Relaxed crystal structures

Sr2NiUO6 (P21/c), relaxed in r2SCAN:
{"group": "P2_1/n", "cell": {"a": 5.768, "b": 5.769, "c": 8.133, "beta": 89.71}, "sites": [["Sr", "4e", 0.9934, 0.0297, 0.2481], ["Ni", "2c", 0, 0.5, 0], ["U", "2b", 0.5, 0, 0], ["O", "4e", 0.069, 0.4863, 0.2494], ["O", "4e", 0.7174, 0.2828, 0.0369], ["O", "4e", 0.2165, 0.2172, 0.9649]]}

Ag2UTcO6 (R-3), relaxed in r2SCAN:
{"group": "R-3", "cell": {"a": 5.602, "c": 14.118}, "sites": [["Ag", "6c", 0, 0, 0.2501], ["Tc", "3a", 0, 0, 0], ["U", "3b", 0, 0, 0.5], ["O", "18f", 0.5841, 0.0084, 0.2523]]}

Ba2AgUO6 (I4/m), relaxed in r2SCAN:
{"group": "I4/m", "cell": {"a": 5.906, "c": 9.159}, "sites": [["Ba", "4d", 0, 0.5, 0.25], ["Ag", "2a", 0, 0, 0], ["U", "2b", 0, 0, 0.5], ["O", "4e", 0, 0, 0.279], ["O", "8h", 0.307, 0.2022, 0]]}

Ba2AuUO6 (I4/m), relaxed in r2SCAN:
{"group": "I4/m", "cell": {"a": 5.855, "c": 9.492}, "sites": [["Ba", "4d", 0, 0.5, 0.25], ["Au", "2a", 0, 0, 0], ["U", "2b", 0, 0, 0.5], ["O", "4e", 0, 0, 0.2877], ["O", "8h", 0.3095, 0.1942, 0]]}

K2UTcO6 (P4/mbm), relaxed in r2SCAN:
{"group": "P4/mbm", "cell": {"a": 5.718, "c": 8.246}, "sites": [["K", "4f", 0, 0.5, 0.281], ["U", "2a", 0, 0, 0], ["Tc", "2b", 0, 0, 0.5], ["O", "4e", 0, 0, 0.2506], ["O", "4g", 0.1842, 0.6842, 0], ["O", "4h", 0.2506, 0.7506, 0.5]]}

K2UTcO6 (P-1), relaxed in r2SCAN:
{"group": "P-1", "cell": {"a": 5.525, "b": 9.399, "c": 6.924, "alpha": 117.35, "beta": 90.83, "gamma": 89.73}, "sites": [["K", "2i", -0.0001, 0.1471, 0.4175], ["K", "2i", 0.4971, 0.6441, 0.4482], ["Tc", "2i", -0.0016, 0.3647, -0.003], ["U", "2i", 0.4992, 0.1796, -0.0202], ["O", "2i", 0.4045, 0.069, 0.188], ["O", "2i", 0.8564, 0.5673, 0.2022], ["O", "2i", 0.8049, 0.2592, 0.1618], ["O", "2i", 0.8141, 0.8565, 0.1903], ["O", "2i", 0.2974, 0.3834, 0.1774], ["O", "2i", 0.2895, 0.7372, 0.2001]]}
